Relaxed surfaces of MnVCuO4 (Cmcm)

Miller indices refer to the conventional cell with roughly a = 5.8 Å, b = 8.7 Å, c = 6.3 Å. A slab's termination, or an adsorbate's site, needn't be the most stable one. Unless it was free, the lattice is the bulk crystal's, which may come from another functional.

A (010) slab with CO added as an adsorbate (1 C, 4 Cu, 4 Mn, 17 O and 4 V atoms), relaxed in r2SCAN with the first 10 atoms held:
30
Lattice="5.8005 0 0 0 6.3496 0 0 0 23.3223" pbc="T T F"
O 2.892 0.209 6.015
O 2.903 2.971 6.015
Cu 2.896 4.765 6.035
V 2.897 1.59 6.958
O 1.413 1.587 8.007
O 4.382 1.592 8.007
Mn 5.798 0.03 8.41
Mn 5.796 3.149 8.411
O 1.411 4.763 8.373
O 4.384 4.767 8.373
V 2.897 4.765 9.309
Cu 2.892 1.59 9.63
O 2.899 3.377 10.318
O 2.894 6.154 10.317
O 0.004 0.213 10.502
O 0.003 2.965 10.502
Cu 5.79 4.765 11.15
V 5.773 1.589 11.525
O 4.266 1.589 12.41
Mn 2.918 3.215 12.406
Mn 2.918 6.314 12.404
O 1.433 1.589 12.528
O 1.516 4.764 12.735
O 4.338 4.765 12.79
V 0.052 4.763 13.81
Cu 1.047 1.589 14.711
O 0.105 3.346 14.686
O 0.106 6.177 14.69
C 2.55 1.559 15.701
O 3.405 1.521 16.444

A (010) slab with H2O added as an adsorbate (4 Cu, 2 H, 4 Mn, 17 O and 4 V atoms), relaxed in r2SCAN with the first 10 atoms held:
31
Lattice="5.8005 0 0 0 6.3496 0 0 0 23.3223" pbc="T T F"
O 2.892 0.209 6.015
O 2.903 2.971 6.015
Cu 2.896 4.765 6.035
V 2.897 1.59 6.958
O 1.413 1.587 8.007
O 4.382 1.592 8.007
Mn 5.798 0.03 8.41
Mn 5.796 3.149 8.411
O 1.411 4.763 8.373
O 4.384 4.767 8.373
V 2.898 4.752 9.318
Cu 2.895 1.517 9.644
O 2.901 3.335 10.291
O 2.9 6.099 10.386
O 0.003 0.186 10.484
O 0.002 2.967 10.479
Cu 5.786 4.756 11.148
V 0.003 1.579 11.485
O 1.467 1.586 12.443
O 4.338 1.582 12.439
Mn 2.907 3.158 12.365
Mn 2.904 6.313 12.527
O 1.483 4.691 12.819
O 4.348 4.686 12.809
V 0.013 4.676 13.838
O 2.924 0.271 14.737
Cu 0.024 1.516 14.684
O 0.013 3.307 14.794
O 0.007 6.059 14.84
H 2.151 6.27 15.204
H 3.731 6.302 15.172

A (010) slab (4 Cu, 4 Mn, 16 O and 4 V atoms), relaxed in r2SCAN with the first 10 atoms held:
28
Lattice="5.8005 0 0 0 6.3496 0 0 0 23.3223" pbc="T T F"
O 2.892 0.209 6.015
O 2.903 2.971 6.015
Cu 2.896 4.765 6.035
V 2.897 1.59 6.958
O 1.413 1.587 8.007
O 4.382 1.592 8.007
Mn 5.798 0.03 8.41
Mn 5.796 3.149 8.411
O 1.411 4.763 8.373
O 4.384 4.767 8.373
V 2.897 4.763 9.31
Cu 2.897 1.586 9.634
O 2.899 3.376 10.321
O 2.897 6.147 10.324
O 5.798 0.201 10.495
O 5.798 2.973 10.495
Cu 5.797 4.762 11.183
V 5.798 1.587 11.507
O 1.483 1.587 12.445
O 4.313 1.586 12.445
Mn 2.899 3.202 12.407
Mn 2.898 6.32 12.41
O 1.483 4.761 12.811
O 4.315 4.76 12.812
V 5.799 4.759 13.858
Cu 0 1.583 14.781
O 0 3.377 14.799
O 5.799 6.139 14.802
